Relaxed point defects in Ac5Cs5Ta6Nb4O35 (P4)

Each is one defect in a periodic cell, named by the atoms that it adds and removes. Nearby atoms may have rearranged, and its site needn't be the most stable one. Unless it was free, the lattice is the bulk crystal's, which may come from another functional.

Ta in place of one Cs atom (Ac10Cs9Nb8O70Ta13, charge +3, atomic moments summing to 0.6 μB), loosely relaxed in r2SCAN:
110
Lattice="-8.7653 -8.7653 0 8.7653 -8.7653 0 0 -8.7653 11.4848" pbc="T T T"
Ac -0.778 -11.353 -0.001
Ac -6.181 -9.546 0
Ac 6.18 -7.991 -0.001
Ac -4.382 -13.145 0.087
O -3.508 -14.909 1.801
O -2.623 -12.273 1.809
O -5.257 -11.388 1.808
O 2.622 -5.259 1.8
O 1.734 -16.629 1.918
O -0.892 -15.802 1.9
O 2.635 -14.023 1.878
O 0.003 -13.148 1.949
O 6.129 -12.274 1.875
O 3.507 -11.404 1.879
O -7.873 -10.496 1.912
O 0.9 -10.503 1.923
O -1.732 -9.655 1.899
O 7.029 -9.668 1.928
O -4.386 -8.762 1.941
O 4.384 -8.771 1.947
O 1.73 -7.875 1.912
O -0.901 -7.031 1.922
O -3.508 -6.13 1.88
O -0.004 -4.385 1.937
Ta -0.001 -17.531 2.361
Nb 3.508 -15.766 2.404
Nb -1.74 -14.037 2.356
Nb -7.026 -12.262 2.355
Nb 1.764 -12.277 2.407
Nb -3.496 -10.504 2.357
Nb 5.256 -10.532 2.408
Ta 0 -8.767 2.361
Nb 3.496 -7.027 2.356
Nb -1.764 -5.257 2.403
O 0 -17.527 4.136
O -1.8 -14.036 4.125
O -6.97 -12.273 4.124
O -3.499 -10.556 4.125
O -0.005 -8.772 4.136
O 3.504 -6.966 4.124
O 3.494 -15.788 4.178
O 1.743 -12.266 4.183
O 5.266 -10.515 4.183
O -1.738 -5.265 4.178
Cs -0.908 -20.179 5.803
Cs 2.612 -18.432 5.786
Cs -2.614 -16.634 5.788
Cs 0.908 -14.889 5.803
Cs -4.382 -13.151 5.792
Cs -0.902 -11.381 5.788
Cs 2.643 -9.677 5.802
Cs -2.646 -7.857 5.801
Cs 0.902 -6.155 5.785
Ta 4.383 -13.149 7.174
O 1.833 -21.009 7.287
O -0.006 -17.539 7.263
O -5.293 -15.709 7.288
O -1.828 -14.057 7.288
O -3.48 -10.601 7.288
O -0.003 -8.759 7.263
O 3.773 -14.975 7.553
O 6.208 -13.763 7.553
O 2.557 -12.542 7.552
O 4.994 -11.324 7.552
Ta 0 -17.532 9.042
Ta -0.001 -8.767 9.042
Ta 1.771 -21.022 9.069
Ta -5.277 -15.762 9.069
Ta -1.772 -14.044 9.069
Ta -3.49 -10.539 9.069
Ta -1.764 -22.777 9.342
O -0.038 -21.899 9.263
Ta -3.52 -19.296 9.343
O -1.762 -18.456 9.334
O -4.395 -17.568 9.273
O 4.395 -17.495 9.268
O 1.762 -16.604 9.317
Ta 3.519 -15.767 9.341
O 7.843 -15.769 9.338
O 0.038 -13.166 9.275
Ta 1.764 -12.285 9.342
O 0.922 -10.531 9.315
O 3.518 -20.157 9.526
O 0.901 -19.263 9.479
O -7.033 -16.636 9.483
O -0.901 -15.801 9.478
O -3.519 -14.909 9.519
O -6.145 -14.016 9.52
O -2.622 -12.284 9.523
O -1.733 -9.665 9.473
O -2.616 -21.028 9.828
O 5.269 -14.916 9.834
O 2.618 -14.034 9.835
O 3.495 -11.381 9.826
O -1.547 -22.826 11.349
O -3.467 -19.085 11.348
O 3.459 -15.99 11.347
O 1.55 -12.219 11.347
O 1.664 -21.063 11.387
O 5.24 -19.198 11.387
O 0.008 -17.529 11.402
O -5.236 -15.859 11.388
O -1.676 -14.009 11.388
Ac -4.384 -13.15 11.44
O -0.001 -8.777 11.402
Ac 0.945 -23.661 11.465
Ac 2.634 -18.481 11.467
Ac -2.635 -16.586 11.464
Ac 0.778 -14.948 11.483
Ac -0.946 -11.398 11.465

Ta in place of one Ac atom (Ac9Cs10Nb8O70Ta13, charge +2), loosely relaxed in r2SCAN:
110
Lattice="-8.7653 -8.7653 0 8.7653 -8.7653 0 0 -8.7653 11.4848" pbc="T T T"
O 0.009 -17.512 0.013
O -0.035 -8.716 0.012
Ta 4.057 -12.938 0.621
O -4.519 -8.736 1.721
O 1.751 -16.484 1.825
O 0.127 -13.242 1.85
O 0.791 -10.576 1.84
O 7.012 -9.823 1.825
O 4.451 -8.84 1.768
O -0.934 -15.802 1.86
O -5.26 -11.465 1.922
O -7.813 -10.46 1.924
O -1.814 -9.519 1.896
O 1.796 -8.023 1.886
O -0.141 -4.219 1.939
O -3.525 -14.866 1.967
O 5.693 -12.489 2.019
O -2.553 -12.204 2.026
O 3.414 -11.322 2.044
O -0.743 -6.932 1.975
O 2.518 -5.326 1.987
Ta 0.013 -17.517 2.235
O 2.932 -13.829 2.223
O -3.388 -6.402 2.208
Nb -3.551 -10.456 2.317
Ta -0.023 -8.749 2.306
Nb 3.485 -7.045 2.327
Nb -1.76 -14.012 2.358
Nb -7.051 -12.276 2.382
Nb 3.524 -15.784 2.512
Nb 5.266 -10.508 2.463
Nb -1.762 -5.273 2.457
Nb 1.647 -12.212 2.551
O -0.03 -17.494 4.018
O -1.679 -14.022 4.134
O -3.623 -10.366 4.094
O 0.009 -8.821 4.087
O 3.548 -7.129 4.104
O -7.028 -12.283 4.16
O 5.289 -10.394 4.22
O -1.676 -5.166 4.226
O 3.433 -15.969 4.261
O 1.513 -12.168 4.305
Cs -4.368 -13.15 5.668
Cs -0.913 -20.066 5.761
Cs -2.599 -16.638 5.842
Cs 0.89 -14.984 5.843
Cs 2.546 -9.639 5.822
Cs -2.573 -7.858 5.773
Cs 0.859 -6.161 5.807
Cs 2.603 -18.45 5.863
Cs -0.918 -11.359 5.922
Cs 4.408 -13.139 5.999
O 1.454 -20.983 7.231
O -1.595 -14.095 7.237
O -5.324 -15.965 7.272
O 1.75 -12.293 7.348
O -3.43 -10.321 7.281
O -3.615 -19.129 7.423
O 0.026 -17.609 7.414
O 3.575 -15.9 7.408
O 7.102 -13.994 7.389
O -0.024 -8.735 7.479
Ta 1.733 -21.027 8.974
Ta -5.263 -15.718 9.017
Ta -1.762 -14.045 9.008
Ta -3.53 -10.579 9.03
O 3.401 -20.044 9.084
Ta 1.739 -12.317 9.128
Ta -1.74 -22.729 9.168
Ta -3.566 -19.204 9.205
Ta -0.006 -17.547 9.196
Ta 3.546 -15.832 9.189
O -3.442 -15.026 9.193
O -6.313 -14.077 9.174
O -2.466 -12.219 9.188
Ta -0.02 -8.772 9.263
O -2.674 -20.999 9.472
O -0.823 -15.773 9.538
O 5.305 -14.925 9.533
O 2.674 -14.052 9.503
O 0.029 -13.222 9.545
O -1.793 -18.367 9.592
O 1.787 -16.71 9.589
O 7.936 -15.723 9.623
O 3.459 -11.374 9.563
O 0.817 -10.566 9.569
O -0.002 -21.839 9.705
O 0.842 -19.335 9.702
O 4.422 -17.598 9.737
O -6.96 -16.659 9.708
O -1.817 -9.627 9.709
O -4.442 -17.449 9.775
O 4.908 -20.146 11.301
Ac 0.89 -23.623 11.408
O -4.897 -14.715 11.433
O -1.821 -14.011 11.43
Ac -0.963 -11.563 11.38
O -1.82 -22.726 11.48
O 2.327 -21.195 11.46
Ac -1.027 -20.096 11.476
O -3.512 -19.4 11.469
Ac -6.205 -18.535 11.472
Ac 2.608 -18.442 11.451
Ac 6.161 -16.542 11.47
Ac -2.629 -16.445 11.459
O 3.523 -15.724 11.475
Ac 0.885 -14.912 11.454
Ac 4.355 -13.152 11.483
O 1.727 -12.324 11.465

Nb in place of one O atom (Ac10Cs10Nb9O69Ta12, charge +1), loosely relaxed in r2SCAN:
110
Lattice="-8.7653 -8.7653 0 8.7653 -8.7653 0 0 -8.7653 11.4848" pbc="T T T"
Ac 0.877 -14.894 0.053
Ac -6.127 -9.642 0.054
Ac 6.129 -7.889 0.054
Ac -0.877 -2.637 0.053
O 0.001 -17.532 0.376
O -3.523 -14.893 1.911
O 2.635 -14.007 1.912
O -0.008 -13.124 1.904
O -2.623 -12.254 1.875
O 6.13 -12.287 1.913
O -5.244 -11.399 1.912
O 3.489 -11.384 1.874
O 0.865 -10.486 1.875
O -1.722 -9.63 1.876
O -4.36 -8.757 1.904
O 4.36 -8.771 1.903
O 1.722 -7.898 1.874
O -0.866 -7.043 1.875
O -3.489 -6.142 1.875
O 2.62 -5.275 1.874
O 0.007 -4.403 1.901
O 1.786 -16.649 2.043
O -0.881 -15.744 2.044
O -7.889 -10.551 2.048
O 6.979 -9.641 2.048
Nb 1.748 -12.248 2.343
Nb -3.483 -10.511 2.344
Nb 3.485 -7.016 2.343
Nb -1.747 -5.28 2.344
Nb 3.515 -15.768 2.388
Nb -1.76 -14.015 2.388
Nb -7.003 -12.279 2.387
Nb 5.251 -10.526 2.388
Ta 0.001 -8.764 2.353
Ta 0.001 -17.53 2.461
O 1.741 -12.246 4.133
O -3.483 -10.504 4.134
O 0.001 -8.763 4.13
O 3.484 -7.021 4.133
O -1.74 -5.279 4.133
O 3.572 -15.736 4.175
O -1.788 -13.957 4.175
O -6.973 -12.335 4.174
O 5.193 -10.553 4.174
Nb -0.002 -17.538 4.96
Cs -0.902 -20.363 5.769
Cs 2.83 -18.434 5.761
Cs -2.831 -16.633 5.768
Cs 0.9 -14.705 5.762
Cs -0.936 -11.353 5.791
Cs 2.584 -9.704 5.79
Cs -2.585 -7.83 5.791
Cs 0.938 -6.183 5.791
Cs -4.381 -13.149 5.867
Cs 4.38 -13.149 5.867
O 0.001 -17.529 7.138
O 1.76 -21.067 7.336
O -3.536 -19.291 7.336
O 3.534 -15.773 7.337
O -1.759 -13.999 7.337
O 0.001 -8.769 7.313
O -5.279 -15.83 7.378
O 7.062 -14.047 7.378
O 1.701 -12.254 7.378
O -3.486 -10.47 7.379
Ta 1.759 -21.047 9.126
Ta -3.515 -19.29 9.126
Ta 0.001 -17.531 9.05
Ta 3.516 -15.774 9.127
Ta -1.757 -14.017 9.127
Ta 0 -8.767 9.082
Ta -5.274 -15.793 9.173
Ta 7.027 -14.041 9.173
Ta 1.739 -12.258 9.173
Ta -3.49 -10.506 9.174
O 0.869 -19.275 9.42
O -1.744 -18.4 9.419
O 1.744 -16.663 9.421
O -0.868 -15.788 9.421
O -2.626 -21.048 9.524
O 3.518 -20.159 9.527
O -3.516 -14.906 9.525
O 5.268 -14.91 9.539
O -6.142 -14.034 9.539
O 2.628 -14.015 9.527
O -2.622 -12.264 9.538
O 3.499 -11.39 9.54
O 0.009 -21.923 9.55
O -4.391 -17.54 9.552
O 4.391 -17.524 9.551
O -7.052 -16.675 9.609
O 7.909 -15.819 9.608
O -0.007 -13.142 9.552
O 0.858 -10.48 9.608
O -1.713 -9.624 9.608
O -0.001 -17.532 11.285
O -1.747 -22.812 11.444
O 1.738 -21.011 11.42
Ac -0.875 -20.159 11.449
O -3.478 -19.269 11.421
O 5.284 -19.276 11.447
Ac 2.629 -18.405 11.449
O -5.281 -15.782 11.445
O 3.48 -15.792 11.42
O -1.74 -14.051 11.42
O 1.746 -12.247 11.446
Ac -2.629 -16.655 11.45
Ac 0.876 -14.902 11.45
Ac -4.381 -13.148 11.481
Ac 4.385 -13.148 11.482

Nb in place of one O atom (Ac10Cs10Nb9O69Ta12, charge +3), loosely relaxed in r2SCAN:
110
Lattice="-8.7653 -8.7653 0 8.7653 -8.7653 0 0 -8.7653 11.4848" pbc="T T T"
O -8.476 -8.69 0.189
O -5.497 -7.202 0.206
O -0.869 -15.747 1.883
O -3.555 -14.897 1.86
O 2.537 -14.01 1.883
O -2.527 -12.271 1.911
O 6.161 -12.249 1.893
O -5.194 -11.503 1.884
O 3.509 -11.374 1.876
O 0.784 -10.533 1.927
O -1.786 -9.585 1.924
O 7.039 -9.58 1.944
O 4.379 -8.764 1.891
O 1.728 -7.929 1.888
O -0.869 -7.004 1.902
O -3.534 -6.064 1.918
O 2.596 -5.304 1.864
O 0.01 -4.324 1.932
Ta 0.023 -17.61 2.1
O -7.722 -10.445 2.085
O -4.51 -8.866 2.083
O 0.1 -13.361 2.211
Nb -5.18 -7.075 2.171
Nb -1.815 -14.072 2.422
Nb -6.951 -12.327 2.401
Nb 1.774 -12.194 2.395
Nb -3.467 -10.591 2.4
Nb 5.255 -10.519 2.356
Ta -0.025 -8.752 2.361
Nb 3.481 -7.045 2.374
Nb -1.718 -5.233 2.37
Nb 1.081 -15.202 3.082
O 0.378 -16.89 3.88
O 2.842 -15.645 3.975
O 5.268 -10.516 4.136
O -0.007 -8.741 4.139
O -1.758 -5.247 4.149
O -1.856 -14.137 4.205
O -6.949 -12.364 4.177
O 1.87 -12.223 4.179
O -3.469 -10.613 4.178
O 3.493 -7.018 4.151
Cs 2.644 -18.39 5.748
Cs -0.871 -11.428 5.747
Cs -0.87 -20.224 5.844
Cs -2.611 -16.696 5.754
Cs 4.364 -13.16 5.8
Cs -4.375 -13.137 5.838
Cs 2.628 -9.636 5.783
Cs -2.623 -7.91 5.754
Cs 0.886 -6.157 5.792
Cs 0.815 -14.837 6.427
O 1.817 -21.019 7.33
O -3.51 -19.273 7.325
O -0.016 -17.587 7.31
O -5.169 -15.756 7.308
O 3.557 -15.796 7.333
O 6.985 -14.089 7.324
O -0.073 -8.817 7.291
O -1.911 -14.067 7.397
O 1.757 -12.188 7.358
O -3.428 -10.488 7.384
Ta 1.779 -21.025 9.108
Ta -3.496 -19.296 9.104
Ta 0.003 -17.558 9.097
Ta -5.251 -15.796 9.068
Ta 3.512 -15.783 9.122
Ta 7.004 -14.036 9.105
Ta 1.746 -12.266 9.139
Ta 0.002 -8.78 9.051
Ta -1.802 -14.052 9.176
Ta -3.48 -10.505 9.165
O 0.02 -21.939 9.425
O -7.022 -16.634 9.433
O -2.626 -21.047 9.484
O 0.886 -19.292 9.505
O -1.748 -18.427 9.52
O -4.389 -17.522 9.549
O 4.396 -17.53 9.54
O 1.741 -16.651 9.474
O -0.898 -15.805 9.502
O 2.622 -14.024 9.492
O -0.019 -13.166 9.463
O 3.516 -11.402 9.529
O 3.524 -20.157 9.56
O 7.883 -15.822 9.562
O 5.265 -14.908 9.559
O -6.099 -14.039 9.571
O -2.641 -12.28 9.578
O 0.874 -10.49 9.567
O -3.555 -14.933 9.703
O -1.704 -9.637 9.651
Ac 0.84 -23.596 11.28
O -1.689 -22.732 11.427
Ac -0.885 -20.172 11.439
O -3.493 -19.267 11.443
Ac -6.039 -18.552 11.413
O -0.02 -17.533 11.431
Ac -2.523 -16.713 11.444
O 3.49 -15.803 11.401
O -1.707 -14.007 11.447
O 1.715 -12.254 11.427
Ac -0.886 -11.514 11.436
Ac 4.389 -21.829 11.483
O 1.66 -21.038 11.453
O 5.279 -19.28 11.463
Ac 2.605 -18.387 11.453
Ac 6.037 -16.631 11.458
Ac 0.893 -14.914 11.456
Ac 4.398 -13.178 11.456

Nb in place of one O atom (Ac10Cs10Nb9O69Ta12, charge +5), loosely relaxed in r2SCAN:
110
Lattice="-8.7653 -8.7653 0 8.7653 -8.7653 0 0 -8.7653 11.4848" pbc="T T T"
O -3.448 -10.502 0.009
O 5.149 -10.531 0.011
O -1.858 -13.934 0.099
O 1.756 -12.109 0.111
O -8.376 -8.708 0.203
O -5.511 -7.249 0.185
O -1 -15.868 1.715
O 2.784 -13.909 1.729
O 0.207 -13.572 1.811
O 6.038 -12.299 1.917
O -5.151 -11.566 1.896
O 7.122 -9.735 1.873
O 1.763 -8.044 1.894
O -0.771 -6.948 1.907
O -3.468 -6.209 1.881
O 2.51 -5.337 1.907
O -1.881 -9.435 2.013
O 4.51 -8.689 1.955
O -0.04 -4.207 2.008
Ta -0.005 -17.579 2.105
O -3.607 -14.771 2.086
O -2.36 -12.175 2.118
O 0.607 -10.637 2.106
O -4.667 -8.862 2.144
Nb -5.208 -7.007 2.13
Nb -1.843 -14.049 2.173
Nb 1.782 -12.203 2.191
O 3.421 -11.206 2.191
O -7.635 -10.364 2.151
Nb -6.959 -12.302 2.434
Nb -3.5 -10.531 2.44
Nb 5.283 -10.506 2.401
Ta -0.047 -8.751 2.395
Nb 3.427 -7.063 2.42
Nb -1.704 -5.235 2.383
Nb 0.864 -14.881 3.34
O 0.337 -16.771 3.814
O 2.702 -15.543 3.844
O -1.071 -14.338 3.913
O 1.538 -12.998 3.93
O -6.918 -12.343 4.201
O -3.543 -10.562 4.211
O 5.432 -10.464 4.167
O 0.002 -8.686 4.164
O 3.401 -7.062 4.189
O -1.802 -5.279 4.153
Cs 2.607 -18.352 5.682
Cs -2.583 -16.638 5.712
Cs 4.341 -13.15 5.726
Cs -0.862 -11.442 5.654
Cs -0.871 -20.212 5.821
Cs -4.391 -13.119 5.822
Cs 2.632 -9.62 5.782
Cs -2.626 -7.914 5.754
Cs 0.863 -6.16 5.79
Cs 0.828 -14.86 6.589
O 1.751 -21.078 7.326
O -3.53 -19.289 7.317
O 0.006 -17.599 7.316
O 3.555 -15.785 7.314
O -5.143 -15.74 7.309
O 7.043 -14.054 7.337
O 1.785 -12.161 7.323
O -0.125 -8.822 7.305
O -1.923 -14.071 7.376
O -3.4 -10.495 7.36
Ta 1.772 -21.04 9.088
Ta -3.499 -19.295 9.089
Ta 0.008 -17.57 9.097
Ta -5.247 -15.799 9.063
Ta 3.523 -15.774 9.096
Ta 7.014 -14.027 9.101
Ta 1.742 -12.249 9.102
Ta -3.484 -10.513 9.129
Ta -0.009 -8.777 9.057
Ta -1.793 -14.05 9.153
O -7.017 -16.652 9.382
O 0.002 -13.188 9.415
O -2.63 -21.053 9.511
O 3.523 -20.182 9.492
O 0.905 -19.301 9.521
O -1.743 -18.439 9.497
O -4.371 -17.522 9.55
O 4.375 -17.537 9.512
O 1.745 -16.639 9.51
O -0.892 -15.812 9.506
O 5.28 -14.91 9.533
O 2.631 -14.015 9.478
O 3.515 -11.404 9.546
O 0.006 -21.911 9.581
O 7.881 -15.802 9.619
O -6.11 -14.035 9.605
O -2.607 -12.263 9.561
O 0.851 -10.502 9.552
O -3.549 -14.917 9.704
O -1.728 -9.624 9.697
Ac 0.896 -23.681 11.309
Ac -0.925 -20.106 11.434
Ac -6.031 -18.564 11.432
Ac 2.641 -18.353 11.421
Ac -2.521 -16.703 11.433
Ac 6.004 -16.674 11.432
O 3.544 -15.766 11.434
Ac 0.885 -14.906 11.447
O -1.67 -13.983 11.446
Ac 4.312 -13.183 11.425
Ac -4.311 -13.055 11.442
O 1.685 -12.271 11.438
Ac -0.861 -11.521 11.426
O -0.043 -17.597 11.473

Nb in place of one O atom (Ac10Cs10Nb9O69Ta12, charge +7), loosely relaxed in r2SCAN:
110
Lattice="-8.7653 -8.7653 0 8.7653 -8.7653 0 0 -8.7653 11.4848" pbc="T T T"
O 5.147 -10.556 0.02
O -3.454 -10.449 0.014
O -1.871 -14.184 0.146
O 1.922 -12.239 0.167
O -8.46 -8.717 0.297
O -5.447 -7.182 0.29
O -0.105 -12.986 1.726
O -0.31 -15.606 1.845
O 2.079 -14.397 1.847
O 6.309 -12.17 1.903
O -5.257 -11.348 1.861
O 1.671 -7.799 1.857
O -1.005 -7.025 1.908
O 2.796 -5.247 1.908
O 0.116 -4.424 1.944
O -2.776 -12.39 2.05
O -1.724 -9.716 2.002
O 6.929 -9.441 2.012
O 4.192 -8.915 1.954
O -3.598 -5.907 2.042
Nb -1.835 -14.028 2.144
O 1.009 -10.432 2.11
Ta -0.091 -17.644 2.176
O -3.336 -15.223 2.188
Nb 1.689 -12.186 2.162
O 3.597 -11.785 2.244
O -7.856 -10.473 2.18
O -4.48 -8.745 2.204
Nb -5.115 -6.954 2.214
Nb -6.901 -12.317 2.433
Nb 5.181 -10.578 2.424
Nb -3.502 -10.52 2.434
Ta -0.043 -8.682 2.385
Nb 3.459 -7.077 2.422
Nb -1.642 -5.171 2.401
Nb 0.846 -14.875 3.394
O 0.445 -16.833 3.848
O 2.716 -15.603 3.904
O -0.987 -14.303 3.923
O 1.45 -13.048 3.932
O -0.009 -8.644 4.149
O -6.875 -12.35 4.195
O -3.508 -10.592 4.197
O 5.336 -10.494 4.182
O 3.386 -7.066 4.183
O -1.702 -5.206 4.165
Cs 2.648 -18.373 5.717
Cs -2.595 -16.655 5.688
Cs 4.338 -13.137 5.699
Cs -0.865 -11.437 5.687
Cs 2.614 -9.638 5.743
Cs -2.622 -7.887 5.739
Cs -0.86 -20.157 5.77
Cs -4.372 -13.135 5.811
Cs 0.872 -6.139 5.791
Cs 0.839 -14.886 6.614
O 1.733 -21.025 7.288
O -3.517 -19.313 7.311
O 0.035 -17.612 7.323
O -5.172 -15.776 7.268
O 3.548 -15.789 7.299
O 7.007 -13.981 7.287
O 1.779 -12.176 7.317
O -3.4 -10.483 7.331
O -0.085 -8.839 7.268
O -1.901 -14.08 7.36
Ta 1.775 -21.024 9.041
Ta -5.25 -15.795 9.017
Ta 6.995 -14.015 9.041
Ta -0.015 -8.78 9.016
Ta -3.502 -19.286 9.076
Ta 0.014 -17.566 9.098
Ta 3.526 -15.766 9.074
Ta -1.793 -14.05 9.134
Ta 1.742 -12.244 9.092
Ta -3.485 -10.507 9.094
O -0.018 -13.151 9.432
O 3.507 -20.151 9.464
O -1.759 -18.4 9.481
O -4.405 -17.526 9.537
O 4.402 -17.522 9.508
O 1.763 -16.654 9.523
O -7.027 -16.638 9.455
O -0.863 -15.796 9.506
O 7.859 -15.8 9.526
O 5.266 -14.871 9.491
O -6.106 -14.022 9.536
O 2.605 -14.025 9.48
O -2.636 -12.271 9.545
O 3.521 -11.407 9.543
O -0.007 -21.897 9.571
O -2.614 -21.042 9.578
O 0.885 -19.318 9.578
O 0.875 -10.479 9.553
O -3.55 -14.939 9.663
O -1.715 -9.642 9.669
Ac 0.852 -23.638 11.204
Ac -0.954 -20.058 11.412
Ac -6.045 -18.539 11.391
Ac 2.618 -18.32 11.404
Ac -2.52 -16.694 11.399
Ac 5.968 -16.688 11.402
O 3.605 -15.767 11.446
Ac 0.889 -14.882 11.435
O -1.718 -13.997 11.447
Ac 4.297 -13.146 11.4
Ac -4.29 -13.018 11.4
O 1.709 -12.257 11.428
Ac -0.844 -11.521 11.403
O -0.053 -17.596 11.479

Nb in place of one O atom (Ac10Cs10Nb9O69Ta12, charge +6, atomic moments summing to 0.8 μB), loosely relaxed in r2SCAN:
110
Lattice="-8.7653 -8.7653 0 8.7653 -8.7653 0 0 -8.7653 11.4848" pbc="T T T"
O -3.447 -10.51 0.01
O 5.147 -10.543 0.019
O -1.878 -13.947 0.119
O 1.76 -12.102 0.132
O -5.526 -7.261 0.236
O -8.332 -8.69 0.261
O -0.894 -15.835 1.716
O 2.668 -13.999 1.707
O 0.161 -13.503 1.794
O 6.034 -12.313 1.929
O -5.142 -11.568 1.898
O 7.103 -9.752 1.885
O 1.762 -8.058 1.896
O -0.767 -6.937 1.902
O -3.433 -6.22 1.922
O 2.524 -5.345 1.905
O -1.879 -9.437 2.008
O 4.495 -8.713 1.959
O -0.019 -4.202 1.999
Ta -0.041 -17.624 2.12
O -3.589 -14.815 2.102
O -2.371 -12.176 2.143
O 0.599 -10.632 2.144
Nb -5.136 -6.98 2.144
Nb -1.872 -14.028 2.155
Nb 1.75 -12.17 2.169
O 3.422 -11.268 2.202
O -7.642 -10.384 2.165
O -4.666 -8.861 2.153
Nb -6.934 -12.305 2.445
Nb 5.262 -10.519 2.411
Ta -0.06 -8.728 2.405
Nb 3.411 -7.077 2.428
Nb -1.659 -5.205 2.4
Nb -3.507 -10.51 2.451
Nb 0.815 -14.807 3.308
O 0.398 -16.763 3.765
O 2.678 -15.563 3.791
O -1.052 -14.342 3.913
O 1.528 -13.018 3.921
O -6.899 -12.357 4.209
O -3.54 -10.551 4.219
O 5.415 -10.47 4.173
O -0.014 -8.661 4.171
O 3.388 -7.068 4.194
O -1.757 -5.263 4.166
Cs 2.614 -18.353 5.681
Cs -2.59 -16.642 5.715
Cs 4.347 -13.143 5.732
Cs -0.87 -11.439 5.66
Cs -0.867 -20.207 5.824
Cs -4.384 -13.119 5.822
Cs 2.624 -9.621 5.779
Cs -2.621 -7.91 5.759
Cs 0.869 -6.158 5.799
Cs 0.84 -14.876 6.577
O 1.753 -21.074 7.316
O -3.529 -19.282 7.312
O 0.002 -17.602 7.31
O 3.564 -15.786 7.304
O -5.15 -15.745 7.305
O 7.037 -14.052 7.325
O 1.774 -12.16 7.315
O -0.117 -8.821 7.3
O -1.917 -14.078 7.371
O -3.395 -10.494 7.359
Ta -0.008 -8.776 9.049
Ta 1.774 -21.036 9.073
Ta -3.501 -19.293 9.081
Ta 0.009 -17.572 9.087
Ta -5.249 -15.799 9.056
Ta 3.524 -15.773 9.083
Ta -1.793 -14.053 9.145
Ta 7.007 -14.025 9.083
Ta 1.74 -12.247 9.092
Ta -3.48 -10.512 9.124
O -7.021 -16.644 9.402
O -0.003 -13.183 9.417
O -2.626 -21.053 9.51
O 3.52 -20.18 9.493
O 0.9 -19.306 9.52
O -1.745 -18.434 9.495
O 4.382 -17.534 9.514
O 1.75 -16.643 9.5
O -0.887 -15.812 9.508
O 5.28 -14.909 9.532
O 2.63 -14.017 9.466
O 3.514 -11.404 9.535
O 0.005 -21.916 9.586
O -4.376 -17.52 9.556
O 7.878 -15.8 9.621
O -6.113 -14.032 9.608
O -2.615 -12.267 9.558
O 0.853 -10.496 9.557
O -3.554 -14.918 9.704
O -1.723 -9.624 9.704
Ac 0.887 -23.667 11.285
Ac -0.945 -20.084 11.43
Ac -6.025 -18.567 11.44
Ac 2.643 -18.337 11.401
Ac -2.504 -16.705 11.418
Ac 5.993 -16.674 11.432
O 3.548 -15.773 11.434
Ac 0.888 -14.9 11.435
O -1.681 -13.979 11.449
Ac 4.29 -13.182 11.409
Ac -4.31 -13.047 11.434
O 1.699 -12.275 11.431
Ac -0.854 -11.537 11.409
O -0.037 -17.603 11.475

Nb in place of one Cs atom (Ac10Cs9Nb9O70Ta12, charge +4), loosely relaxed in r2SCAN:
110
Lattice="-8.7653 -8.7653 0 8.7653 -8.7653 0 0 -8.7653 11.4848" pbc="T T T"
Ac -4.272 -13.097 0.007
Ac 2.687 -9.755 0.003
Ac -2.741 -7.944 0.003
Ac -0.932 -2.522 0.003
Ac 0.882 -6.127 0.09
O 0.001 -13.165 1.848
O 1.74 -7.905 1.799
O -0.877 -7.022 1.8
O 2.637 -5.261 1.802
O 0.004 -4.374 1.802
O 1.744 -16.647 1.867
O -0.857 -15.786 1.859
O 2.614 -14.024 1.852
O -2.593 -12.277 1.95
O 6.156 -12.259 1.897
O -5.245 -11.41 1.884
O -1.756 -9.62 1.908
O -4.416 -8.765 1.944
O 4.364 -8.779 1.89
O -3.495 -14.906 1.985
O 3.506 -11.429 1.951
O -7.894 -10.5 1.982
O 0.868 -10.521 1.977
O 7.022 -9.602 1.953
O -3.515 -6.137 1.965
Ta -0.006 -8.776 2.34
Ta 0.018 -17.504 2.391
Nb 3.475 -15.759 2.416
Nb -1.721 -14.05 2.422
Nb -7.004 -12.251 2.368
Nb 1.733 -12.291 2.417
Nb -3.499 -10.518 2.394
Nb 5.265 -10.517 2.395
Nb 3.513 -7.021 2.368
Nb -1.762 -5.256 2.365
O -6.983 -12.313 4.133
O -0.012 -8.709 4.107
O 3.452 -7.037 4.134
O -1.707 -5.242 4.13
O 0.038 -17.414 4.173
O 3.398 -15.729 4.198
O -1.623 -14.066 4.203
O 1.71 -12.389 4.198
O -3.513 -10.525 4.168
O 5.259 -10.518 4.168
Cs -0.838 -20.15 5.805
Cs 2.632 -18.416 5.812
Cs -2.633 -16.678 5.811
Cs -4.381 -13.18 5.83
Cs 4.409 -13.134 5.831
Cs -0.884 -11.354 5.801
Cs 2.589 -9.635 5.798
Cs -2.612 -7.864 5.787
Cs 0.875 -6.146 5.775
Nb 0.871 -14.903 6.96
O 1.788 -21.117 7.283
O -3.507 -19.285 7.255
O -5.337 -15.821 7.282
O 7.104 -13.987 7.28
O -3.499 -10.512 7.255
O -0.047 -8.688 7.284
O 0.295 -16.657 7.546
O 2.626 -15.484 7.538
O -0.882 -14.325 7.536
O 1.455 -13.148 7.534
Ta -3.502 -19.283 9.036
Ta -3.504 -10.518 9.035
Ta 1.773 -21.055 9.063
Ta -5.279 -15.8 9.061
Ta 7.033 -14.007 9.059
Ta -0.021 -8.747 9.061
O 0.896 -19.236 9.245
O 5.211 -14.878 9.225
O 0.856 -10.561 9.243
O -1.737 -18.345 9.293
O 4.329 -17.514 9.302
O -3.461 -14.925 9.25
O -2.577 -12.289 9.292
O 3.491 -11.448 9.3
Ta 0.018 -17.519 9.361
Ta 3.497 -15.759 9.351
Ta -1.744 -14.04 9.357
Ta 1.738 -12.279 9.356
O 0.013 -21.906 9.527
O -2.603 -21.015 9.47
O 3.53 -20.182 9.468
O -4.408 -17.554 9.477
O -7.027 -16.666 9.52
O 7.877 -15.769 9.523
O -6.123 -14.036 9.519
O -1.772 -9.62 9.485
O 1.765 -16.66 9.823
O -0.88 -15.786 9.821
O 2.636 -14.011 9.81
O -0.013 -13.139 9.805
O -0.041 -17.743 11.345
O 3.723 -15.803 11.326
O -1.96 -13.982 11.329
O 1.78 -12.061 11.326
Ac 0.881 -23.667 11.419
O -1.861 -22.818 11.382
O 1.735 -20.936 11.383
O -3.493 -19.284 11.375
O 5.259 -19.289 11.377
O -5.173 -15.76 11.387
O 0.026 -8.858 11.416
Ac 4.304 -21.909 11.468
Ac -0.878 -20.239 11.467
Ac -6.13 -18.332 11.467
Ac 6.212 -16.653 11.467
